Relaxed structures: Pm-3n W(100) on Pmc21 AlGaN2(010) [wurtzite (10-10)]

3 cells of W(100) on 5 of AlGaN2(010), with [010] along [001]; the film is strained by +4.0% and +1.0% in the plane and −1.2% along its normal. The learned potential PET-MAD placed the film on the substrate, for up to three pairs of terminations. DFT then relaxed up to 6 Å on each side of the interface, with the rest of the substrate held and the rest of the film rigid, and the same atoms of each slab alone.

The interface (Al40Ga40N80W60), relaxed in r2SCAN+rVV10:
220
Lattice="0 5.0877 0 -15.7073 0 0 0 0 46.08" pbc="T T F"
N -12.566 1.965 6.658
N -9.424 1.965 6.658
N -6.283 1.965 6.658
N -3.141 1.965 6.658
N 0 1.965 6.658
Ga -12.566 0.17 6.872
Ga -9.425 0.17 6.872
Ga -6.283 0.17 6.872
Ga -3.142 0.17 6.872
Ga 0 0.17 6.872
Al -14.135 2.531 7.421
Al -10.994 2.531 7.421
Al -7.853 2.531 7.421
Al -4.711 2.531 7.421
Al -1.57 2.531 7.421
N -14.136 4.422 7.527
N -10.995 4.422 7.527
N -7.853 4.422 7.527
N -4.712 4.422 7.527
N -1.57 4.422 7.527
Al -14.136 0.012 9.346
Al -10.995 0.012 9.346
Al -7.854 0.012 9.346
Al -4.712 0.012 9.346
Al -1.571 0.012 9.346
N -14.137 1.895 9.262
N -10.995 1.895 9.262
N -7.854 1.895 9.262
N -4.713 1.895 9.262
N -1.571 1.895 9.262
Ga -12.566 2.53 10.19
Ga -9.425 2.53 10.19
Ga -6.283 2.53 10.19
Ga -3.142 2.53 10.19
Ga -0.001 2.53 10.19
N -12.566 4.499 10.172
N -9.425 4.499 10.172
N -6.283 4.499 10.172
N -3.142 4.499 10.172
N 0 4.499 10.172
Ga -12.566 0.002 12.03
Ga -9.424 0.002 12.03
Ga -6.283 0.002 12.03
Ga -3.142 0.002 12.03
Ga 0 0.002 12.03
N -12.566 1.963 12.059
N -9.424 1.963 12.059
N -6.283 1.963 12.059
N -3.142 1.963 12.059
N 0 1.963 12.059
Al -14.137 2.544 12.931
Al -10.995 2.544 12.931
Al -7.854 2.544 12.931
Al -4.712 2.544 12.931
Al -1.571 2.544 12.931
N -14.137 4.433 12.968
N -10.995 4.433 12.968
N -7.854 4.433 12.968
N -4.712 4.433 12.968
N -1.571 4.433 12.968
Al -14.137 0 14.733
Al -10.995 0 14.733
Al -7.854 0 14.733
Al -4.712 0 14.733
Al -1.571 0 14.733
N -14.137 1.889 14.696
N -10.995 1.889 14.696
N -7.854 1.889 14.696
N -4.712 1.889 14.696
N -1.571 1.889 14.696
Ga -12.566 2.546 15.634
Ga -9.424 2.546 15.634
Ga -6.283 2.546 15.634
Ga -3.142 2.546 15.634
Ga 0 2.546 15.634
N -12.566 4.507 15.605
N -9.424 4.507 15.605
N -6.283 4.507 15.605
N -3.142 4.507 15.605
N 0 4.507 15.605
Ga -12.566 0.002 17.465
Ga -9.424 0.002 17.465
Ga -6.283 0.002 17.465
Ga -3.142 0.002 17.465
Ga 0 0.002 17.465
N -12.566 1.963 17.494
N -9.424 1.963 17.494
N -6.283 1.963 17.494
N -3.142 1.963 17.494
N 0 1.963 17.494
Al -14.137 2.544 18.366
Al -10.995 2.544 18.366
Al -7.854 2.544 18.366
Al -4.712 2.544 18.366
Al -1.571 2.544 18.366
N -14.137 4.433 18.403
N -10.995 4.433 18.403
N -7.854 4.433 18.403
N -4.712 4.433 18.403
N -1.571 4.433 18.403
N -14.137 1.889 20.131
N -10.995 1.889 20.131
N -7.854 1.889 20.131
N -4.712 1.889 20.131
N -1.571 1.889 20.131
Al -14.137 0 20.168
Al -10.995 0 20.168
Al -7.854 0 20.168
Al -4.712 0 20.168
Al -1.571 0 20.168
N -12.566 4.507 21.04
N -9.424 4.507 21.04
N -6.283 4.507 21.04
N -3.142 4.507 21.04
N 0 4.507 21.04
Ga -12.566 2.546 21.069
Ga -9.424 2.546 21.069
Ga -6.283 2.546 21.069
Ga -3.142 2.546 21.069
Ga 0 2.546 21.069
Ga -9.416 0.005 22.906
Ga -6.277 0.02 22.913
N -12.544 1.949 22.905
N -0.024 1.947 22.917
N -9.423 1.962 22.916
N -6.279 1.981 22.933
N -3.143 1.955 22.913
Ga -12.548 5.084 22.88
Ga -3.147 5.086 22.913
Ga -0.029 5.075 22.9
Al -14.131 2.533 23.725
N -14.134 4.409 23.747
Al -10.989 2.533 23.806
Al -1.588 2.519 23.818
Al -7.87 2.571 23.78
Al -4.689 2.559 23.793
N -10.983 4.419 23.822
N -1.601 4.41 23.871
N -7.835 4.461 23.878
N -4.72 4.45 23.895
N -14.109 1.827 25.44
N -7.884 1.929 25.531
N -4.668 1.915 25.543
Al -14.111 5.055 25.496
N -10.991 1.827 25.563
N -1.594 1.81 25.575
Al -11.012 5.04 25.606
Al -4.692 0.047 25.666
Al -7.878 0.055 25.657
Al -1.578 5.018 25.677
N -15.623 4.416 26.336
Ga -15.624 2.438 26.416
Ga -6.289 2.664 26.385
N -12.61 4.428 26.361
Ga -12.633 2.453 26.484
N -9.437 4.45 26.471
Ga -9.415 2.43 26.626
N -3.189 4.414 26.648
Ga -3.129 2.384 26.725
N -6.291 4.716 26.68
W -15.413 4.359 28.371
W -12.562 4.388 28.429
W -6.069 1.42 28.53
W -4.765 4.094 28.493
W -9.965 4.32 28.471
W -11.262 1.748 28.588
W -0.958 1.741 28.637
W -2.203 4.298 28.632
W -7.315 4.042 28.688
W -13.983 1.773 29.433
W -8.706 1.66 29.492
W -3.562 1.685 29.477
W -6.1 0.422 30.937
W -11.354 0.475 30.936
W -11.359 3.019 30.927
W -8.74 4.229 30.939
W -3.5 4.233 30.933
W -13.959 4.294 30.869
W -0.849 0.465 30.962
W -6.106 2.949 30.955
W -0.84 3.017 30.961
W -13.949 1.73 32.04
W -8.712 1.699 32.081
W -3.482 1.697 32.089
W -11.335 1.713 33.387
W -6.1 1.713 33.387
W -0.864 1.713 33.387
W -15.258 4.256 33.386
W -12.644 4.258 33.388
W -10.023 4.256 33.386
W -7.408 4.258 33.388
W -4.787 4.256 33.386
W -2.172 4.258 33.388
W -13.951 1.712 34.611
W -8.715 1.712 34.611
W -3.479 1.712 34.611
W -11.333 0.453 35.882
W -6.097 0.453 35.882
W -0.861 0.453 35.882
W -11.333 2.971 35.879
W -6.097 2.971 35.879
W -0.862 2.971 35.879
W -13.95 4.257 35.86
W -8.714 4.257 35.86
W -3.478 4.257 35.86
W -13.95 1.712 37.121
W -8.714 1.712 37.121
W -3.478 1.712 37.121
W -15.262 4.257 38.261
W -12.627 4.258 38.259
W -10.026 4.257 38.261
W -7.391 4.258 38.259
W -4.79 4.257 38.261
W -2.156 4.258 38.259
W -11.328 1.714 38.492
W -6.092 1.714 38.492
W -0.857 1.714 38.492
W -13.944 1.707 39.465
W -8.708 1.707 39.465
W -3.473 1.707 39.465

The strained slab of Pm-3n W(100) alone (W60), relaxed in r2SCAN+rVV10:
60
Lattice="0 5.0877 0 -15.7073 0 0 0 0 24" pbc="T T F"
W -11.342 1.754 6.499
W -6.106 1.754 6.499
W -0.871 1.754 6.499
W -15.285 4.298 6.618
W -12.633 4.298 6.619
W -10.049 4.298 6.618
W -7.397 4.298 6.619
W -4.813 4.298 6.618
W -2.161 4.298 6.619
W -13.962 1.754 7.431
W -8.726 1.754 7.431
W -3.49 1.754 7.431
W -11.343 0.5 8.93
W -6.107 0.5 8.93
W -0.871 0.5 8.93
W -11.343 3.009 8.93
W -6.107 3.009 8.93
W -0.871 3.009 8.93
W -13.96 4.298 8.923
W -8.724 4.298 8.923
W -3.489 4.298 8.923
W -13.96 1.754 10.066
W -8.725 1.754 10.066
W -3.489 1.754 10.066
W -11.343 1.754 11.374
W -6.107 1.754 11.374
W -0.872 1.754 11.374
W -15.266 4.297 11.373
W -12.652 4.299 11.376
W -10.03 4.297 11.373
W -7.416 4.299 11.376
W -4.795 4.297 11.373
W -2.18 4.299 11.376
W -13.959 1.753 12.598
W -8.723 1.753 12.598
W -3.487 1.753 12.598
W -13.958 4.298 13.847
W -8.722 4.298 13.847
W -3.486 4.298 13.847
W -11.341 0.493 13.869
W -6.105 0.493 13.869
W -0.869 0.493 13.869
W -11.341 3.012 13.866
W -6.105 3.012 13.866
W -0.869 3.012 13.866
W -13.958 1.752 15.108
W -8.722 1.752 15.108
W -3.486 1.752 15.108
W -15.27 4.298 16.248
W -12.635 4.299 16.246
W -10.034 4.298 16.248
W -7.399 4.299 16.246
W -4.798 4.298 16.248
W -2.163 4.299 16.246
W -11.336 1.755 16.479
W -6.1 1.755 16.479
W -0.864 1.755 16.479
W -13.952 1.748 17.452
W -8.716 1.748 17.452
W -3.48 1.748 17.452

The interface (Al40Ga40N80W60), relaxed in r2SCAN+rVV10:
220
Lattice="0 5.0877 0 -15.7073 0 0 0 0 46.08" pbc="T T F"
N -12.566 1.965 6.827
N -9.424 1.965 6.827
N -6.283 1.965 6.827
N -3.141 1.965 6.827
N 0 1.965 6.827
Ga -12.566 0.17 7.04
Ga -9.425 0.17 7.04
Ga -6.283 0.17 7.04
Ga -3.142 0.17 7.04
Ga 0 0.17 7.04
Al -14.135 2.531 7.589
Al -10.994 2.531 7.589
Al -7.853 2.531 7.589
Al -4.711 2.531 7.589
Al -1.57 2.531 7.589
N -14.136 4.422 7.696
N -10.995 4.422 7.696
N -7.853 4.422 7.696
N -4.712 4.422 7.696
N -1.57 4.422 7.696
N -14.137 1.895 9.431
N -10.995 1.895 9.431
N -7.854 1.895 9.431
N -4.713 1.895 9.431
N -1.571 1.895 9.431
Al -14.136 0.012 9.515
Al -10.995 0.012 9.515
Al -7.854 0.012 9.515
Al -4.712 0.012 9.515
Al -1.571 0.012 9.515
N -12.566 4.499 10.34
N -9.425 4.499 10.34
N -6.283 4.499 10.34
N -3.142 4.499 10.34
N 0 4.499 10.34
Ga -12.566 2.53 10.358
Ga -9.425 2.53 10.358
Ga -6.283 2.53 10.358
Ga -3.142 2.53 10.358
Ga -0.001 2.53 10.358
Ga -12.566 0.002 12.198
Ga -9.424 0.002 12.198
Ga -6.283 0.002 12.198
Ga -3.142 0.002 12.198
Ga 0 0.002 12.198
N -12.566 1.963 12.227
N -9.424 1.963 12.227
N -6.283 1.963 12.227
N -3.142 1.963 12.227
N 0 1.963 12.227
Al -14.137 2.544 13.099
Al -10.995 2.544 13.099
Al -7.854 2.544 13.099
Al -4.712 2.544 13.099
Al -1.571 2.544 13.099
N -14.137 4.433 13.137
N -10.995 4.433 13.137
N -7.854 4.433 13.137
N -4.712 4.433 13.137
N -1.571 4.433 13.137
Al -14.137 0 14.902
Al -10.995 0 14.902
Al -7.854 0 14.902
Al -4.712 0 14.902
Al -1.571 0 14.902
N -14.137 1.889 14.864
N -10.995 1.889 14.864
N -7.854 1.889 14.864
N -4.712 1.889 14.864
N -1.571 1.889 14.864
Ga -12.566 2.546 15.803
Ga -9.424 2.546 15.803
Ga -6.283 2.546 15.803
Ga -3.142 2.546 15.803
Ga 0 2.546 15.803
N -12.566 4.507 15.774
N -9.424 4.507 15.774
N -6.283 4.507 15.774
N -3.142 4.507 15.774
N 0 4.507 15.774
Ga -12.566 0.002 17.633
Ga -9.424 0.002 17.633
Ga -6.283 0.002 17.633
Ga -3.142 0.002 17.633
Ga 0 0.002 17.633
N -12.566 1.963 17.662
N -9.424 1.963 17.662
N -6.283 1.963 17.662
N -3.142 1.963 17.662
N 0 1.963 17.662
Al -14.137 2.544 18.534
Al -10.995 2.544 18.534
Al -7.854 2.544 18.534
Al -4.712 2.544 18.534
Al -1.571 2.544 18.534
N -14.137 4.433 18.572
N -10.995 4.433 18.572
N -7.854 4.433 18.572
N -4.712 4.433 18.572
N -1.571 4.433 18.572
Al -14.137 0 20.337
Al -10.995 0 20.337
Al -7.854 0 20.337
Al -4.712 0 20.337
Al -1.571 0 20.337
N -14.137 1.889 20.299
N -10.995 1.889 20.299
N -7.854 1.889 20.299
N -4.712 1.889 20.299
N -1.571 1.889 20.299
Ga -12.566 2.546 21.238
Ga -9.424 2.546 21.238
Ga -6.283 2.546 21.238
Ga -3.142 2.546 21.238
Ga 0 2.546 21.238
N -12.566 4.507 21.209
N -9.424 4.507 21.209
N -6.283 4.507 21.209
N -3.142 4.507 21.209
N 0 4.507 21.209
Ga -12.549 0.015 23.034
Ga -6.3 0.015 23.034
Ga -3.107 0.014 23.048
Ga -0.033 0.014 23.047
N -12.561 1.964 23.085
N -9.425 1.965 23.131
N -6.287 1.964 23.085
N -3.12 1.967 23.1
N -0.021 1.967 23.1
Ga -9.424 5.083 23.114
Al -14.139 2.554 23.941
Al -4.709 2.554 23.941
N -14.141 4.431 23.889
N -4.707 4.431 23.89
Al -11.012 2.539 24.017
Al -7.836 2.538 24.017
Al -1.57 2.55 24.031
N -11.032 4.436 24.032
N -7.815 4.435 24.032
N -1.57 4.448 24.043
Al -14.16 0.037 25.576
Al -4.688 0.037 25.577
N -14.145 1.892 25.68
N -4.702 1.892 25.681
N -11.067 1.875 25.79
N -7.781 1.875 25.79
N -1.57 1.89 25.831
Al -11.13 5.074 25.816
Al -7.716 5.074 25.816
Al -1.569 5.073 25.843
N -9.423 4.488 26.457
N -15.64 4.508 26.59
N -3.206 4.507 26.588
N -12.756 4.492 26.695
N -6.091 4.492 26.697
Ga -9.424 2.304 26.81
Ga -15.677 2.433 26.841
Ga -3.17 2.432 26.84
Ga -12.652 2.465 26.852
Ga -6.196 2.465 26.852
W -14.39 4.63 28.18
W -4.45 4.63 28.181
W -9.421 4.643 28.344
W -14.577 2.109 29.316
W -4.262 2.109 29.316
W -9.42 2.116 29.417
W -11.977 0.87 29.534
W -6.862 0.87 29.532
W -11.961 3.428 29.545
W -6.878 3.428 29.544
W -1.565 0.865 29.599
W -1.566 3.393 29.609
W -14.662 4.673 30.674
W -4.177 4.673 30.675
W -9.419 4.684 30.833
W -13.367 2.132 31.917
W -5.472 2.133 31.916
W -2.887 2.131 31.933
W -0.244 2.132 31.933
W -10.731 2.135 31.953
W -8.107 2.135 31.953
W -12.056 4.679 31.963
W -6.783 4.679 31.963
W -1.565 4.676 31.962
W -14.642 4.677 33.199
W -9.419 4.678 33.245
W -4.195 4.677 33.199
W -12.036 0.86 34.429
W -6.8 0.86 34.429
W -1.564 0.86 34.429
W -14.653 2.133 34.431
W -9.418 2.133 34.431
W -4.182 2.133 34.431
W -12.039 3.407 34.431
W -6.803 3.407 34.431
W -1.567 3.407 34.431
W -14.654 4.675 35.733
W -9.418 4.675 35.733
W -4.182 4.675 35.733
W -13.353 2.132 36.866
W -10.712 2.132 36.864
W -8.117 2.132 36.866
W -5.477 2.132 36.864
W -2.881 2.132 36.866
W -0.241 2.132 36.864
W -12.033 4.678 36.874
W -6.797 4.678 36.874
W -1.561 4.678 36.874
W -14.648 4.672 38.358
W -9.412 4.672 38.358
W -4.177 4.672 38.358
W -12.031 0.853 39.161
W -6.795 0.853 39.161
W -1.559 0.853 39.161
W -14.646 2.136 39.238
W -9.41 2.136 39.238
W -4.174 2.136 39.238
W -12.026 3.407 39.161
W -6.79 3.407 39.161
W -1.555 3.407 39.161

The strained slab of Pm-3n W(100) alone (W60), relaxed in r2SCAN+rVV10:
60
Lattice="0 5.0877 0 -15.7073 0 0 0 0 24" pbc="T T F"
W -14.655 4.692 6.557
W -9.419 4.692 6.557
W -4.184 4.692 6.557
W -14.655 2.148 7.579
W -9.419 2.148 7.579
W -4.183 2.148 7.579
W -12.037 0.873 7.711
W -6.801 0.873 7.711
W -1.565 0.873 7.711
W -12.037 3.42 7.712
W -6.801 3.42 7.712
W -1.566 3.42 7.712
W -14.655 4.691 8.911
W -9.419 4.691 8.911
W -4.184 4.691 8.911
W -13.349 2.147 10.121
W -10.725 2.147 10.121
W -8.114 2.147 10.121
W -5.489 2.147 10.121
W -2.878 2.147 10.121
W -0.253 2.147 10.121
W -12.037 4.691 10.158
W -6.801 4.691 10.158
W -1.566 4.691 10.158
W -14.655 4.691 11.437
W -9.419 4.691 11.437
W -4.183 4.691 11.437
W -12.036 0.874 12.623
W -6.8 0.874 12.623
W -1.564 0.874 12.623
W -14.653 2.147 12.626
W -9.418 2.147 12.626
W -4.182 2.147 12.626
W -12.039 3.421 12.626
W -6.803 3.421 12.626
W -1.568 3.421 12.626
W -14.654 4.689 13.927
W -9.418 4.689 13.927
W -4.182 4.689 13.927
W -13.353 2.146 15.06
W -10.713 2.145 15.058
W -8.117 2.146 15.06
W -5.477 2.145 15.058
W -2.882 2.146 15.06
W -0.241 2.145 15.058
W -12.033 4.691 15.069
W -6.797 4.691 15.069
W -1.561 4.691 15.069
W -14.648 4.686 16.553
W -9.413 4.686 16.553
W -4.177 4.686 16.553
W -12.031 0.866 17.355
W -6.795 0.866 17.355
W -1.56 0.866 17.355
W -14.646 2.15 17.433
W -9.41 2.15 17.433
W -4.174 2.15 17.433
W -12.026 3.421 17.355
W -6.791 3.421 17.355
W -1.555 3.421 17.355
